Relaxed surfaces of Sc3SeS2 (Immm)

Miller indices refer to the conventional cell with roughly a = 3.8 Å, b = 5.3 Å, c = 11.3 Å. A slab's termination, or an adsorbate's site, needn't be the most stable one. Unless it was free, the lattice is the bulk crystal's, which may come from another functional.

A (010) slab (6 S, 9 Sc and 3 Se atoms), relaxed in RPBE:
18
Lattice="3.7908 0 0 0 11.3797 0 0 0 20.2565" pbc="T T F"
Se 1.895 5.69 7.167
S 1.895 1.87 7.323
S 1.895 9.51 7.323
Sc 0 0 7.591
Sc 0 3.679 7.689
Sc 0 7.701 7.689
Se 0 0 10.128
Sc 1.895 2.054 10.128
S 0 3.834 10.128
Sc 1.895 5.69 10.128
S 0 7.546 10.128
Sc 1.895 9.326 10.128
Sc 0 3.679 12.568
Sc 0 7.701 12.568
Sc 0 0 12.666
S 1.895 1.87 12.934
S 1.895 9.51 12.934
Se 1.895 5.69 13.09

A (010) slab with N added as an adsorbate (1 N, 12 S, 18 Sc and 6 Se atoms), relaxed in RPBE with the first 24 atoms held:
37
Lattice="7.5817 0 0 0 11.3797 0 0 0 20.2565" pbc="T T F"
Se 1.895 5.69 5.917
Se 5.686 5.69 5.917
S 1.895 1.87 6.073
S 5.686 1.87 6.073
S 1.895 9.51 6.073
S 5.686 9.51 6.073
Sc 0 0 6.341
Sc 3.791 0 6.341
Sc 0 3.679 6.439
Sc 3.791 3.679 6.439
Sc 0 7.701 6.439
Sc 3.791 7.701 6.439
Se 0 0 8.878
Se 3.791 0 8.878
Sc 1.895 2.054 8.878
Sc 5.686 2.054 8.878
S 0 3.834 8.878
S 3.791 3.834 8.878
Sc 1.895 5.69 8.878
Sc 5.686 5.69 8.878
S 0 7.546 8.878
S 3.791 7.546 8.878
Sc 1.895 9.326 8.878
Sc 5.686 9.326 8.878
Sc 0.009 3.763 11.304
Sc 3.767 3.764 11.319
Sc 0.009 7.617 11.304
Sc 3.767 7.616 11.319
S 5.674 1.998 11.536
S 5.674 9.382 11.536
S 1.867 2.018 11.617
S 1.867 9.361 11.617
Sc 3.468 0 11.873
Se 1.888 5.69 11.888
Se 5.687 5.69 11.882
Sc 6.157 0 13.096
N 4.394 0 13.556

A (010) slab with N added as an adsorbate (1 N, 12 S, 18 Sc and 6 Se atoms), relaxed in RPBE with the first 24 atoms held:
37
Lattice="7.5817 0 0 0 11.3797 0 0 0 20.2565" pbc="T T F"
Se 1.895 5.69 5.917
Se 5.686 5.69 5.917
S 1.895 1.87 6.073
S 5.686 1.87 6.073
S 1.895 9.51 6.073
S 5.686 9.51 6.073
Sc 0 0 6.341
Sc 3.791 0 6.341
Sc 0 3.679 6.439
Sc 3.791 3.679 6.439
Sc 0 7.701 6.439
Sc 3.791 7.701 6.439
Se 0 0 8.878
Se 3.791 0 8.878
Sc 1.895 2.054 8.878
Sc 5.686 2.054 8.878
S 0 3.834 8.878
S 3.791 3.834 8.878
Sc 1.895 5.69 8.878
Sc 5.686 5.69 8.878
S 0 7.546 8.878
S 3.791 7.546 8.878
Sc 1.895 9.326 8.878
Sc 5.686 9.326 8.878
Sc 3.851 3.762 11.309
Sc 7.522 3.762 11.309
Sc 3.826 7.632 11.309
Sc 7.547 7.632 11.309
Sc 0.21 0.016 11.536
Sc 3.581 0.016 11.536
S 1.895 2.157 11.605
S 1.895 9.307 11.576
S 5.686 1.855 11.672
S 5.686 9.52 11.657
Se 1.895 5.701 11.83
Se 5.686 5.709 11.925
N 1.895 0.655 12.545

A (010) slab with H added as an adsorbate (1 H, 12 S, 18 Sc and 6 Se atoms), relaxed in RPBE with the first 24 atoms held:
37
Lattice="7.5817 0 0 0 11.3797 0 0 0 20.2565" pbc="T T F"
Se 1.895 5.69 5.917
Se 5.686 5.69 5.917
S 1.895 1.87 6.073
S 5.686 1.87 6.073
S 1.895 9.51 6.073
S 5.686 9.51 6.073
Sc 0 0 6.341
Sc 3.791 0 6.341
Sc 0 3.679 6.439
Sc 3.791 3.679 6.439
Sc 0 7.701 6.439
Sc 3.791 7.701 6.439
Se 0 0 8.878
Se 3.791 0 8.878
Sc 1.895 2.054 8.878
Sc 5.686 2.054 8.878
S 0 3.834 8.878
S 3.791 3.834 8.878
Sc 1.895 5.69 8.878
Sc 5.686 5.69 8.878
S 0 7.546 8.878
S 3.791 7.546 8.878
Sc 1.895 9.326 8.878
Sc 5.686 9.326 8.878
Sc 0 3.699 11.317
Sc 3.791 3.674 11.326
Sc 0 7.68 11.317
Sc 3.791 7.705 11.326
Sc 0 0 11.428
S 1.875 1.894 11.621
S 5.707 1.894 11.621
S 1.875 9.485 11.621
S 5.707 9.485 11.621
Sc 3.791 0 11.691
Se 1.904 5.69 11.833
Se 5.678 5.69 11.833
H 3.791 0 13.533

A (010) slab with H added as an adsorbate (1 H, 12 S, 18 Sc and 6 Se atoms), relaxed in RPBE with the first 24 atoms held:
37
Lattice="7.5817 0 0 0 11.3797 0 0 0 20.2565" pbc="T T F"
Se 1.895 5.69 5.917
Se 5.686 5.69 5.917
S 1.895 1.87 6.073
S 5.686 1.87 6.073
S 1.895 9.51 6.073
S 5.686 9.51 6.073
Sc 0 0 6.341
Sc 3.791 0 6.341
Sc 0 3.679 6.439
Sc 3.791 3.679 6.439
Sc 0 7.701 6.439
Sc 3.791 7.701 6.439
Se 0 0 8.878
Se 3.791 0 8.878
Sc 1.895 2.054 8.878
Sc 5.686 2.054 8.878
S 0 3.834 8.878
S 3.791 3.834 8.878
Sc 1.895 5.69 8.878
Sc 5.686 5.69 8.878
S 0 7.546 8.878
S 3.791 7.546 8.878
Sc 1.895 9.326 8.878
Sc 5.686 9.326 8.878
Sc 3.838 3.733 11.314
Sc 7.535 3.733 11.314
Sc 3.836 7.655 11.314
Sc 7.536 7.655 11.314
S 1.895 2.072 11.498
S 1.895 9.319 11.497
Sc 0.324 0.006 11.608
Sc 3.467 0.006 11.608
S 5.686 1.857 11.667
S 5.686 9.531 11.663
Se 1.895 5.693 11.825
Se 5.686 5.695 11.911
H 1.895 0.005 13.009

A (010) slab with OH added as an adsorbate (1 H, 1 O, 12 S, 18 Sc and 6 Se atoms), relaxed in RPBE with the first 24 atoms held:
38
Lattice="7.5817 0 0 0 11.3797 0 0 0 20.2565" pbc="T T F"
Se 1.895 5.69 5.917
Se 5.686 5.69 5.917
S 1.895 1.87 6.073
S 5.686 1.87 6.073
S 1.895 9.51 6.073
S 5.686 9.51 6.073
Sc 0 0 6.341
Sc 3.791 0 6.341
Sc 0 3.679 6.439
Sc 3.791 3.679 6.439
Sc 0 7.701 6.439
Sc 3.791 7.701 6.439
Se 0 0 8.878
Se 3.791 0 8.878
Sc 1.895 2.054 8.878
Sc 5.686 2.054 8.878
S 0 3.834 8.878
S 3.791 3.834 8.878
Sc 1.895 5.69 8.878
Sc 5.686 5.69 8.878
S 0 7.546 8.878
S 3.791 7.546 8.878
Sc 1.895 9.326 8.878
Sc 5.686 9.326 8.878
Sc 0 3.709 11.313
Sc 3.791 3.674 11.319
Sc 0 7.671 11.313
Sc 3.791 7.706 11.319
Sc 7.581 0 11.415
S 1.877 1.892 11.611
S 5.704 1.892 11.611
S 1.877 9.488 11.611
S 5.704 9.487 11.611
Se 1.907 5.69 11.848
Se 5.675 5.69 11.848
Sc 3.79 0 11.927
O 3.793 0 13.797
H 3.74 0 14.757

A (010) slab (12 S, 18 Sc and 6 Se atoms), relaxed in RPBE with the first 24 atoms held:
36
Lattice="7.5817 0 0 0 11.3797 0 0 0 20.2565" pbc="T T F"
Se 1.895 5.69 5.917
Se 5.686 5.69 5.917
S 1.895 1.87 6.073
S 5.686 1.87 6.073
S 1.895 9.51 6.073
S 5.686 9.51 6.073
Sc 0 0 6.341
Sc 3.791 0 6.341
Sc 0 3.679 6.439
Sc 3.791 3.679 6.439
Sc 0 7.701 6.439
Sc 3.791 7.701 6.439
Se 0 0 8.878
Se 3.791 0 8.878
Sc 1.895 2.054 8.878
Sc 5.686 2.054 8.878
S 0 3.834 8.878
S 3.791 3.834 8.878
Sc 1.895 5.69 8.878
Sc 5.686 5.69 8.878
S 0 7.546 8.878
S 3.791 7.546 8.878
Sc 1.895 9.326 8.878
Sc 5.686 9.326 8.878
Sc 0 3.676 11.319
Sc 3.791 3.676 11.32
Sc 0 7.704 11.319
Sc 3.791 7.703 11.32
Sc 3.79 0 11.415
Sc 7.581 0 11.416
S 1.895 1.87 11.684
S 5.686 1.87 11.683
S 1.895 9.509 11.684
S 5.686 9.509 11.683
Se 1.895 5.69 11.833
Se 5.686 5.69 11.833

A (010) slab (10 S, 15 Sc and 5 Se atoms), relaxed in r2SCAN:
30
Lattice="3.742 0 0 0 11.2532 0 0 0 25.4831" pbc="T T F"
Se 1.871 5.627 7.131
S 1.871 1.847 7.315
S 1.871 9.406 7.315
Sc 0 0 7.574
Sc 0 3.64 7.679
Sc 0 7.614 7.679
Sc 1.871 5.627 9.94
Sc 1.871 2.041 10
Sc 1.871 9.212 10
Se 0 0 10.124
S 0 3.799 10.167
S 0 7.454 10.167
Sc 0 0 12.742
S 1.871 1.836 12.742
Sc 0 3.61 12.742
Se 1.871 5.627 12.742
Sc 0 7.643 12.742
S 1.871 9.417 12.742
S 0 3.799 15.317
S 0 7.454 15.317
Se 0 0 15.359
Sc 1.871 2.041 15.483
Sc 1.871 5.627 15.543
Sc 1.871 9.212 15.483
Sc 0 3.64 17.804
Sc 0 7.614 17.804
Sc 0 0 17.909
S 1.871 1.847 18.168
S 1.871 9.406 18.168
Se 1.871 5.627 18.352

A (010) slab with S2ScSe beyond the crystal's formula (20 S, 28 Sc and 10 Se atoms), relaxed in r2SCAN:
58
Lattice="7.484 0 0 0 11.2532 0 0 0 25.4831" pbc="T T F"
Se 1.908 5.627 7.136
Se 5.576 5.627 7.136
S 1.78 1.927 7.432
S 5.704 1.927 7.432
S 1.78 9.327 7.432
S 5.704 9.327 7.432
Sc 0 0 7.609
Sc 3.742 3.596 7.673
Sc 0 3.744 7.697
Sc 0 7.51 7.697
Sc 3.742 7.657 7.673
Sc 1.906 5.627 9.942
Sc 5.578 5.627 9.942
Se 3.742 0 9.992
Sc 1.904 2.004 10.052
Sc 5.58 2.004 10.052
S 3.742 3.784 10.137
S 3.742 7.469 10.137
Sc 1.904 9.249 10.052
Sc 5.58 9.249 10.052
Se 0 0 10.152
S 0 3.792 10.198
S 0 7.461 10.198
Sc 3.742 0 12.679
S 1.871 1.837 12.742
S 5.613 1.837 12.742
Sc 3.742 3.623 12.664
Se 1.871 5.627 12.742
Se 5.613 5.627 12.742
Sc 3.742 7.631 12.664
S 1.871 9.416 12.742
S 5.613 9.416 12.742
Sc 0 0 12.804
Sc 0 3.623 12.819
Sc 0 7.631 12.819
Se 3.742 0 15.331
S 0 3.784 15.346
S 3.742 3.792 15.285
S 0 7.469 15.346
S 3.742 7.461 15.285
Sc 1.838 2.004 15.431
Sc 5.646 2.004 15.431
Sc 1.838 9.249 15.431
Sc 5.646 9.249 15.431
Se 0 0 15.491
Sc 1.836 5.627 15.541
Sc 5.648 5.627 15.541
Sc 0 3.596 17.811
Sc 3.742 3.744 17.786
Sc 3.742 7.51 17.786
Sc 0 7.657 17.811
Sc 3.742 0 17.874
S 1.962 1.927 18.051
S 5.522 1.927 18.051
S 1.962 9.327 18.051
S 5.522 9.327 18.051
Se 1.834 5.627 18.347
Se 5.65 5.627 18.347

A (010) slab with S2 beyond the crystal's formula (18 S, 24 Sc and 8 Se atoms), relaxed in r2SCAN:
50
Lattice="3.742 0 0 0 22.5063 0 0 0 25.4831" pbc="T T F"
Se 1.871 16.787 7.151
S 1.871 13.129 7.439
S 1.871 20.379 7.444
S 1.871 9.608 7.509
Sc 0 18.768 7.642
Sc 0 11.258 7.666
Sc 0 14.912 7.748
Se 0 0.107 9.817
S 0 3.785 9.992
S 0 7.4 10.032
Sc 1.871 9.161 10.043
Sc 1.871 16.799 9.973
Sc 1.871 20.598 9.976
Sc 1.871 13.293 10.138
S 0 18.726 10.141
Sc 1.871 5.611 10.211
Se 0 11.25 10.227
S 0 15.026 10.214
Sc 1.871 2.026 10.342
Sc 0 0.073 12.554
S 1.871 9.368 12.65
Sc 0 3.627 12.717
Se 1.871 5.627 12.742
Sc 0 14.86 12.743
Se 1.871 16.88 12.742
Sc 0 18.9 12.74
S 1.871 20.708 12.654
S 1.871 1.885 12.834
Sc 0 7.626 12.766
S 1.871 13.052 12.829
Sc 0 11.18 12.929
Sc 1.871 9.227 15.141
Se 0 0.003 15.256
Sc 1.871 5.642 15.272
S 0 15.033 15.342
S 0 18.733 15.269
Sc 1.871 20.467 15.345
Sc 1.871 2.092 15.44
S 0 3.853 15.451
S 0 7.468 15.491
Sc 1.871 13.162 15.507
Sc 1.871 16.961 15.51
Se 0 11.147 15.666
Sc 0 18.848 17.735
Sc 0 14.991 17.841
Sc 0 22.502 17.817
S 1.871 1.645 17.974
S 1.871 13.381 18.039
S 1.871 20.631 18.044
Se 1.871 16.972 18.332

A (010) slab with S4Sc2Se2 beyond the crystal's formula (20 S, 26 Sc and 10 Se atoms), relaxed in r2SCAN:
56
Lattice="7.484 0 0 0 11.2532 0 0 0 25.4831" pbc="T T F"
S 5.596 9.415 7.163
Se 1.833 5.711 7.255
Se 5.639 5.696 7.264
S 1.8 1.771 7.402
S 5.682 1.785 7.372
S 1.894 9.405 7.397
Sc 3.76 0.038 7.557
Sc 0 3.652 7.622
Sc 7.469 11.202 7.586
Sc 3.759 7.587 7.671
Sc 7.468 7.635 7.672
Sc 1.856 1.975 10.04
Sc 5.627 1.98 9.997
Sc 1.862 5.543 9.967
Sc 5.619 5.606 9.976
S 3.747 3.76 10.123
S 7.474 3.764 10.105
S 0.02 7.452 10.147
Sc 1.877 9.251 10.097
Se 3.773 11.223 10.09
Se 7.451 11.206 10.136
S 3.724 7.437 10.158
Sc 3.746 0.026 12.704
S 1.868 1.835 12.711
S 5.613 1.847 12.667
Sc 0.004 3.607 12.663
Se 1.871 5.627 12.742
Se 5.613 5.627 12.742
Sc 0.006 7.656 12.722
Sc 3.736 3.597 12.761
Sc 3.738 7.646 12.82
S 1.874 9.418 12.772
S 5.613 9.406 12.816
Sc 7.48 11.227 12.779
Se 3.775 0.048 15.347
S 0.018 3.816 15.325
S 3.722 3.802 15.336
Se 7.453 0.03 15.393
Sc 1.865 2.002 15.386
S 3.752 7.489 15.378
S 7.478 7.493 15.36
Sc 1.886 9.278 15.443
Sc 5.607 5.647 15.507
Sc 1.88 5.71 15.516
Sc 5.599 9.274 15.486
Sc 3.758 3.618 17.811
Sc 7.467 3.666 17.812
Sc 3.757 0.052 17.897
Sc 3.742 7.601 17.861
Sc 7.466 11.216 17.926
S 1.848 1.848 18.086
S 1.942 9.482 18.081
S 5.544 9.469 18.111
Se 1.909 5.542 18.228
Se 5.587 5.557 18.219
S 5.63 1.838 18.321

A (010) slab with S2ScSe beyond the crystal's formula (20 S, 28 Sc and 10 Se atoms), relaxed in r2SCAN:
58
Lattice="3.742 0 0 0 22.5063 0 0 0 28.1289" pbc="T T F"
Se 1.871 16.921 7.179
S 1.871 13.324 7.406
S 1.871 20.505 7.514
Sc 0 14.937 7.606
Sc 0 18.892 7.676
Se 0 11.117 9.785
Se 0 0.121 9.926
Sc 1.871 13.155 9.937
S 0 7.411 10.015
Sc 1.871 16.888 9.987
S 0 3.805 10.082
S 0 15.006 10.102
Sc 1.871 20.611 10.061
S 0 18.763 10.169
Sc 1.871 5.608 10.329
Sc 1.871 9.186 10.299
Sc 1.871 2.039 10.41
Sc 0 11.19 12.506
S 1.871 13.05 12.629
Sc 0 0.062 12.671
Sc 0 7.648 12.683
Sc 0 14.846 12.684
Se 1.871 16.882 12.712
S 1.871 20.701 12.736
Sc 0 3.612 12.772
S 1.871 9.398 12.795
Sc 0 18.905 12.757
S 1.871 1.864 12.89
Se 1.871 5.622 12.903
Se 0 11.258 15.226
S 0 15.016 15.239
S 0 7.481 15.334
Se 0 -0.002 15.417
Sc 1.871 2.033 15.445
Sc 1.871 9.232 15.446
Sc 1.871 13.268 15.356
S 0 18.685 15.393
Sc 1.871 20.481 15.372
S 0 3.83 15.5
Sc 1.871 16.818 15.458
Sc 1.871 5.69 15.622
Sc 0 14.841 17.719
Sc 0 7.694 17.83
Sc 0 11.272 17.8
S 1.871 1.873 18.027
S 1.871 13.075 18.047
S 1.871 20.623 17.96
S 1.871 9.469 18.114
Sc 0 18.775 18.068
Sc 0 22.498 18.142
Sc 0 3.724 18.192
Se 1.871 16.758 18.203
Se 1.871 5.763 18.344
Sc 1.871 1.942 20.523
Sc 1.871 20.494 20.453
S 0 18.881 20.615
S 0 3.556 20.723
Se 0 22.465 20.95

A (010) slab with S8Sc12 beyond the crystal's formula (20 S, 30 Sc and 6 Se atoms), relaxed in r2SCAN:
56
Lattice="3.742 0 0 0 22.5063 0 0 0 25.4831" pbc="T T F"
Se 1.871 16.878 7.167
S 1.871 1.889 7.413
S 1.871 20.703 7.439
S 1.871 9.428 7.52
S 1.871 13.041 7.525
Sc 0 7.656 7.741
Sc 0 14.839 7.719
Sc 0 18.872 7.729
Sc 0 0.06 7.763
Sc 0 3.659 7.755
Sc 0 11.238 8.302
Sc 1.871 5.619 9.9
Sc 1.871 16.906 9.962
Sc 1.871 2.019 10.068
Sc 1.871 9.177 10.111
Sc 1.871 13.305 10.117
Sc 1.871 20.521 10.098
S 0 3.778 10.24
S 0 7.424 10.186
S 0 15.088 10.169
S 0 18.741 10.214
Se 0 0.013 10.38
Sc 0 11.253 12.075
Se 1.871 5.627 12.742
Sc 0 7.652 12.683
S 1.871 9.448 12.698
S 1.871 13.056 12.697
Sc 0 14.845 12.69
Se 1.871 16.88 12.742
S 1.871 1.806 12.785
Sc 0 3.601 12.8
Sc 0 18.914 12.793
S 1.871 20.704 12.787
Sc 0 0 13.409
Se 0 11.24 15.103
S 0 7.475 15.243
S 0 3.83 15.297
S 0 15.019 15.269
S 0 18.672 15.314
Sc 1.871 2.077 15.372
Sc 1.871 9.235 15.415
Sc 1.871 13.238 15.385
Sc 1.871 20.455 15.366
Sc 1.871 16.853 15.521
Sc 1.871 5.634 15.583
Sc 0 0.016 17.181
Sc 0 3.597 17.742
Sc 0 7.594 17.728
Sc 0 11.193 17.72
Sc 0 14.888 17.754
Sc 0 18.921 17.764
S 1.871 1.826 17.964
S 1.871 13.057 18.044
S 1.871 20.718 17.958
S 1.871 9.365 18.07
Se 1.871 16.882 18.316
